Relaxed structures: P42/mnm RuO2(110) on I4/mmm Sr3Ti2O7(001)

4 cells of RuO2(110) on 5 of Sr3Ti2O7(001), with [1-1-2] along [2-10]; the film is strained by −1.0% and −2.5% in the plane and +0.7% along its normal. The learned potential PET-MAD placed the film on the substrate, for up to three pairs of terminations. DFT then relaxed up to 6 Å on each side of the interface, with the rest of the substrate held and the rest of the film rigid, and the same atoms of each slab alone.

The strained slab of P42/mnm RuO2(110) alone (64 O and 32 Ru atoms), relaxed in r2SCAN+rVV10:
96
Lattice="3.896 7.7921 0 -7.7921 3.896 0 0 0 25.6" pbc="T T F"
O -2.932 2.906 6.82
O -3.906 5.828 6.819
O 1.939 7.776 6.819
O -4.88 8.75 6.82
Ru -2.45 1.443 7.92
Ru -3.425 4.365 7.92
Ru 2.419 6.313 7.92
Ru -4.399 7.287 7.92
O -0.64 2.045 7.997
O -5.234 3.761 7.99
O -1.614 4.968 7.996
O 0.61 5.709 7.99
O -6.208 6.683 7.99
O -2.588 7.889 7.996
O -0.364 8.631 7.99
O -3.562 10.812 7.997
Ru -0.015 3.877 8.151
Ru -6.833 4.851 8.151
Ru -0.989 6.799 8.152
Ru -1.963 9.721 8.151
O -2.937 2.904 9.245
O -3.911 5.826 9.245
O 1.933 7.774 9.245
O -4.885 8.748 9.245
O -0.011 3.879 10.01
O -6.829 4.853 10.01
O -0.985 6.801 10.01
O -1.959 9.723 10.01
O -1.32 1.82 11.195
Ru 0.476 2.418 11.24
Ru -2.934 2.905 11.173
Ru -6.342 3.392 11.24
O -4.548 3.99 11.195
O -2.294 4.742 11.195
Ru -0.498 5.34 11.24
Ru -3.908 5.827 11.173
O 1.296 5.938 11.195
O -5.522 6.912 11.195
O -3.268 7.664 11.195
Ru 1.936 7.775 11.173
Ru -1.472 8.262 11.24
Ru -4.882 8.749 11.173
O 0.322 8.861 11.195
O -4.242 10.586 11.195
O -0.011 3.879 12.456
O -6.829 4.853 12.456
O -0.985 6.801 12.456
O -1.959 9.723 12.456
O -2.936 2.905 13.147
O -3.91 5.827 13.147
O 1.934 7.775 13.147
O -4.884 8.749 13.147
Ru -2.45 1.443 14.376
O -0.653 2.043 14.393
O -5.22 3.767 14.398
Ru -0.015 3.879 14.414
Ru -3.424 4.365 14.376
Ru -6.833 4.853 14.414
O -1.627 4.965 14.393
O 0.624 5.715 14.398
Ru 2.421 6.313 14.376
O -6.194 6.689 14.398
Ru -0.989 6.801 14.414
Ru -4.398 7.287 14.376
O -2.601 7.887 14.393
O -0.35 8.637 14.398
Ru -1.963 9.723 14.414
O -3.576 10.809 14.393
O -2.933 2.905 15.599
O -3.907 5.827 15.599
O 1.937 7.775 15.599
O -4.881 8.749 15.599
O -0.021 3.875 16.359
O -6.839 4.849 16.359
O -0.995 6.797 16.359
O -1.969 9.719 16.359
Ru -2.942 2.9 17.475
Ru -3.916 5.822 17.475
Ru 1.929 7.77 17.475
Ru -4.889 8.744 17.475
O -1.338 1.811 17.624
O -4.544 3.99 17.612
O -2.312 4.733 17.624
O 1.3 5.938 17.612
O -5.518 6.912 17.612
O -3.286 7.655 17.624
O 0.326 8.86 17.612
O -4.26 10.577 17.624
Ru 0.466 2.416 17.656
Ru -6.352 3.39 17.656
Ru -0.508 5.338 17.656
Ru -1.482 8.26 17.656
O -0.013 3.88 18.777
O -6.831 4.854 18.777
O -0.987 6.802 18.777
O -1.961 9.724 18.777
